Relaxed structures: C2/m CuAl(11-2) on Pnma P2O5(100)

2 cells of CuAl(11-2) on 3 of P2O5(100), with [132] along [011]; the film is strained by +1.2% and −4.4% in the plane and +1.5% along its normal. The learned potential PET-MAD placed the film on the substrate, for up to three pairs of terminations. DFT then relaxed up to 6 Å on each side of the interface, with the rest of the substrate held and the rest of the film rigid, and the same atoms of each slab alone.

The interface (50 Al, 50 Cu, 120 O and 48 P atoms), relaxed in r2SCAN+rVV10:
268
Lattice="4.8876 7.0947 0 -9.7751 7.0947 0 0 0 46.08" pbc="T T F"
O -6.124 6.561 7
O -1.236 6.561 7
O 3.651 6.561 7
P -6.109 5.934 8.294
P -1.222 5.934 8.294
P 3.666 5.934 8.294
O -4.882 4.971 8.576
O -2.437 4.96 8.592
O 0.006 4.971 8.576
O 2.451 4.96 8.592
O -4.882 12.065 8.576
O -2.437 12.054 8.592
O -1.222 2.228 8.7
O -6.11 9.322 8.7
O -1.222 9.322 8.7
P -3.665 4.912 9.583
P 1.223 4.912 9.583
O -6.108 6.874 9.578
O -1.22 6.874 9.578
O 3.667 6.874 9.578
P -3.665 12.006 9.583
P -1.223 1.339 9.836
P -6.11 8.434 9.836
P -1.223 8.434 9.836
O -3.67 3.374 9.934
O 1.217 3.374 9.934
O -3.67 10.468 9.934
O -3.668 5.878 10.658
O 1.219 5.878 10.658
O -3.668 12.973 10.658
O 0.008 1.429 10.827
O -7.342 8.523 10.826
O -4.88 8.523 10.827
O -2.454 8.523 10.826
O 0.008 8.523 10.827
O 2.433 8.523 10.826
P 1.22 2.371 11.145
P -3.667 9.466 11.145
P 1.22 9.466 11.145
O -1.222 4.155 11.495
O -6.11 11.25 11.495
O -1.222 11.25 11.495
O -3.667 2.894 12.501
O 1.221 2.894 12.501
O -3.667 9.989 12.501
P -6.109 4.648 12.864
P -1.221 4.648 12.864
P -6.109 11.743 12.864
O -7.324 5.58 13.211
O -4.895 5.58 13.211
O -2.436 5.58 13.211
O -0.007 5.58 13.211
O 2.451 5.58 13.211
O -4.895 12.675 13.211
O -1.222 1.127 13.294
O -6.109 8.222 13.294
O -1.222 8.222 13.294
O -1.222 3.616 14.042
O -6.109 10.711 14.042
O -1.222 10.711 14.042
P -3.666 5.626 14.191
P 1.222 5.626 14.191
P -3.666 12.721 14.191
P -1.222 2.079 14.376
P -6.109 9.174 14.376
P -1.222 9.174 14.376
O -8.553 7.163 14.525
O -3.666 7.163 14.525
O 1.222 7.163 14.525
O -3.666 4.675 15.273
O 1.222 4.675 15.273
O -3.666 11.77 15.273
O -2.451 2.033 15.356
O 0.007 2.033 15.356
O -7.338 9.127 15.356
O -4.88 9.127 15.356
O -2.451 9.127 15.356
O 0.007 9.127 15.356
P -8.553 8.202 15.696
P -3.666 8.202 15.696
P 1.222 8.202 15.696
O -6.109 6.475 16.024
O -1.222 6.475 16.024
O 3.666 6.475 16.024
O -8.553 7.714 17.066
O -3.666 7.714 17.066
O 1.222 7.714 17.066
P -6.109 5.988 17.394
P -1.222 5.988 17.394
P 3.666 5.988 17.394
O -4.895 5.062 17.734
O -2.437 5.062 17.734
O -0.007 5.062 17.734
O 2.451 5.062 17.734
O -4.895 12.157 17.734
O -2.436 12.157 17.734
O -1.222 2.42 17.817
O -6.109 9.515 17.817
O -1.222 9.515 17.817
O -6.109 7.026 18.566
O -1.222 7.026 18.566
O 3.666 7.026 18.566
P -3.666 5.016 18.715
P 1.222 5.016 18.715
P -3.666 12.111 18.715
P -1.222 1.468 18.899
P -6.109 8.563 18.899
P -1.222 8.563 18.899
O -3.666 3.479 19.048
O 1.222 3.479 19.048
O -3.666 10.574 19.048
O -3.666 5.967 19.796
O 1.222 5.967 19.796
O -3.666 13.062 19.796
O 0.007 1.515 19.879
O -7.338 8.61 19.879
O -4.88 8.61 19.879
O -2.451 8.61 19.879
O 0.007 8.61 19.879
O 2.437 8.61 19.879
P 1.223 2.446 20.224
P -3.667 9.542 20.226
P 1.222 9.542 20.232
O -6.018 11.405 20.455
O -1.252 4.12 20.612
O -1.272 11.234 20.647
O -3.674 2.926 21.606
O 1.248 2.967 21.582
O -3.689 10.037 21.594
P -6.055 11.919 21.817
P -6.156 4.664 22.005
P -1.207 4.691 21.951
O 2.482 5.748 22.08
O -0.012 5.689 22.15
O -4.87 12.858 22.247
O -4.897 5.548 22.309
O -2.434 5.607 22.301
O -7.311 5.682 22.325
O -6.147 8.336 22.329
O -1.075 1.247 22.484
O -1.335 8.283 22.461
O -6.106 10.887 22.986
P 1.261 5.831 23.075
O -1.08 3.738 23.205
O 1.238 7.42 23.233
O -1.361 10.763 23.229
P -3.668 5.683 23.292
P -6.12 9.362 23.347
P -3.676 12.858 23.293
O -3.713 7.256 23.511
P -1.128 2.202 23.568
O -8.517 7.309 23.643
P -1.313 9.219 23.562
O 1.306 4.985 24.242
O -4.858 9.334 24.293
O -7.357 9.389 24.326
O -2.454 2.18 24.437
O -3.638 4.812 24.441
O -3.729 11.917 24.385
O -0.011 9.198 24.467
P 1.24 8.26 24.573
O 0.004 2.083 24.685
O -2.457 9.049 24.662
P -3.824 8.239 24.753
P -8.425 8.35 24.829
O 1.286 7.408 25.748
O -4.211 7.587 25.988
O -8.07 7.805 26.133
Cu 2.881 7.193 27.121
Cu -2.075 10.829 27.087
Cu -4.497 10.85 27.596
Cu 0.359 7.293 27.72
Cu -6.86 10.918 28.044
Al -4.325 7.279 28.127
Al -7.776 8.484 28.082
Cu -1.96 7.38 28.17
Al -2.848 5.045 28.293
Al -0.528 9.461 28.31
Al -5.39 12.965 28.317
Al 0.609 3.685 28.439
Cu -5.268 4.907 28.44
Cu -0.438 1.341 28.527
Cu -3.083 9.403 28.888
Cu 1.83 5.85 28.963
Al -2.842 12.031 28.99
Al 2.023 8.439 29.078
Cu -6.315 6.989 29.403
Al -5.534 9.415 29.358
Cu -1.468 3.417 29.487
Al -0.617 5.913 29.483
Cu -8.71 6.97 29.916
Cu -3.848 3.421 29.971
Cu -1.314 10.498 30.524
Al 2.763 4.334 30.568
Cu 3.598 6.932 30.565
Al -2.184 7.912 30.601
Al 0.105 1.916 30.921
Al -4.796 5.505 30.873
Cu 0.305 4.399 31.127
Cu -4.622 7.976 31.14
Al -3.54 10.302 31.211
Al 1.394 6.722 31.294
Cu -7.316 5.53 31.434
Cu -2.431 1.98 31.461
Al -7.135 8.031 31.548
Al -2.253 4.495 31.577
Cu -0.822 6.539 32.048
Al -0.01 9.066 31.954
Al -4.887 12.618 31.978
Cu -5.712 10.081 32.054
Cu 1.68 2.949 32.569
Cu -3.215 6.505 32.558
Cu -0.694 2.955 33.119
Cu -5.581 6.503 33.119
Al 3.36 7.516 33.152
Al -1.528 11.064 33.152
Al 0.756 5.019 33.539
Al -4.132 8.566 33.539
Cu 0.885 7.534 33.689
Cu -4.002 11.081 33.689
Al -2.882 2.766 33.848
Al -7.769 6.313 33.848
Cu -1.758 5.095 34.006
Cu -6.646 8.642 34.006
Al -1.629 7.609 34.157
Al -6.517 11.156 34.157
Al 0.618 1.563 34.532
Al -4.27 5.111 34.532
Cu -0.196 9.662 34.576
Cu -5.084 13.21 34.576
Cu 2.319 6.124 35.079
Cu -2.568 9.672 35.079
Cu -0.083 6.114 35.627
Cu -4.97 9.661 35.627
Al -0.816 3.616 35.755
Al -5.703 7.164 35.755
Al 1.36 8.156 36.113
Al -3.527 11.703 36.113
Cu -3.332 3.592 36.17
Cu -8.219 7.14 36.17
Al -2.309 5.968 36.363
Al -7.196 9.516 36.363
Cu -1.134 8.206 36.57
Cu -6.022 11.753 36.57
Al 3.855 7.157 36.719
Al -1.032 10.704 36.719
Cu 0.414 2.06 37.129
Cu -4.473 5.607 37.129
Al 1.43 5.093 37.219
Al -3.458 8.64 37.219
Cu -1.928 2.239 37.692
Cu -6.816 5.786 37.692
Cu 0.579 9.325 38.162
Cu -4.309 12.873 38.162
Al -0.437 6.541 38.358
Al -5.325 10.088 38.358
Cu 2.08 3.268 38.709
Al -2.918 4.305 38.682
Cu -2.808 6.815 38.709
Al -7.806 7.852 38.682
Al -0.318 3.699 38.835
Al -5.206 7.246 38.835
Al 1.925 7.498 38.994
Al -2.963 11.045 38.994
Cu -0.519 0.665 39.087
Cu -5.406 4.213 39.087
Al 3.364 5.345 39.196
Al -1.523 8.893 39.196

The strained slab of C2/m CuAl(11-2) alone (50 Al and 50 Cu atoms), relaxed in r2SCAN+rVV10:
100
Lattice="4.8876 7.0947 0 -9.7751 7.0947 0 0 0 25.6" pbc="T T F"
Cu 2.837 7.311 6.717
Cu -2.05 10.857 6.717
Cu 0.412 7.352 7.254
Cu -4.475 10.9 7.254
Cu -1.941 7.424 7.744
Cu -6.829 10.971 7.744
Al -2.835 5.05 7.91
Al -7.723 8.598 7.91
Al -0.481 9.492 7.902
Al -5.369 13.04 7.902
Al 0.613 3.751 8.036
Al -4.274 7.298 8.036
Cu -0.371 1.384 8.116
Cu -5.258 4.932 8.116
Cu 1.848 5.914 8.526
Cu -3.04 9.461 8.526
Al 2.059 8.508 8.64
Al -2.829 12.055 8.639
Cu -1.439 3.452 9.116
Al -0.596 5.963 9.075
Cu -6.327 7 9.116
Al -5.484 9.51 9.075
Cu -3.827 3.435 9.601
Cu -8.715 6.982 9.602
Al 2.743 4.403 10.216
Cu 3.599 6.977 10.16
Al -2.144 7.951 10.216
Cu -1.289 10.524 10.16
Al 0.127 1.97 10.534
Al -4.761 5.517 10.534
Cu 0.301 4.452 10.769
Cu -4.587 7.999 10.769
Al 1.389 6.786 10.879
Al -3.499 10.334 10.878
Cu -2.409 2.016 11.086
Cu -7.297 5.563 11.086
Al -2.241 4.535 11.206
Al -7.128 8.082 11.206
Al 0.006 9.116 11.606
Al -4.882 12.663 11.606
Cu -0.807 6.584 11.677
Cu -5.695 10.131 11.677
Cu 1.695 3.001 12.206
Cu -3.192 6.549 12.206
Cu -0.674 3.004 12.751
Cu -5.562 6.551 12.751
Al 3.379 7.565 12.783
Al -1.508 11.112 12.783
Al 0.775 5.067 13.171
Al -4.112 8.614 13.171
Cu 0.905 7.582 13.32
Cu -3.983 11.129 13.32
Al -2.862 2.814 13.48
Al -7.75 6.362 13.48
Cu -1.739 5.143 13.638
Cu -6.627 8.69 13.638
Al -1.61 7.657 13.789
Al -6.497 11.204 13.789
Al 0.637 1.612 14.164
Al -4.25 5.159 14.164
Cu -0.177 9.71 14.208
Cu -5.064 13.258 14.208
Cu 2.339 6.172 14.71
Cu -2.549 9.72 14.71
Cu -0.063 6.162 15.258
Cu -4.951 9.709 15.258
Al -0.796 3.665 15.386
Al -5.684 7.212 15.386
Al 1.38 8.204 15.744
Al -3.508 11.751 15.744
Cu -3.312 3.641 15.801
Cu -8.2 7.188 15.801
Al -2.289 6.017 15.994
Al -7.177 9.564 15.994
Cu -1.115 8.254 16.202
Cu -6.002 11.802 16.202
Al 3.874 7.205 16.351
Al -1.013 10.752 16.351
Cu 0.434 2.108 16.76
Cu -4.454 5.655 16.76
Al 1.449 5.141 16.851
Al -3.438 8.689 16.851
Cu -1.909 2.287 17.323
Cu -6.796 5.834 17.323
Cu 0.598 9.373 17.794
Cu -4.289 12.921 17.794
Al -0.418 6.589 17.99
Al -5.305 10.136 17.99
Cu 2.099 3.316 18.34
Al -2.899 4.353 18.313
Cu -2.788 6.863 18.34
Al -7.786 7.901 18.313
Al -0.299 3.747 18.466
Al -5.187 7.294 18.466
Al 1.944 7.546 18.626
Al -2.944 11.094 18.626
Cu -0.499 0.714 18.718
Cu -5.387 4.261 18.718
Al 3.383 5.394 18.828
Al -1.504 8.941 18.828
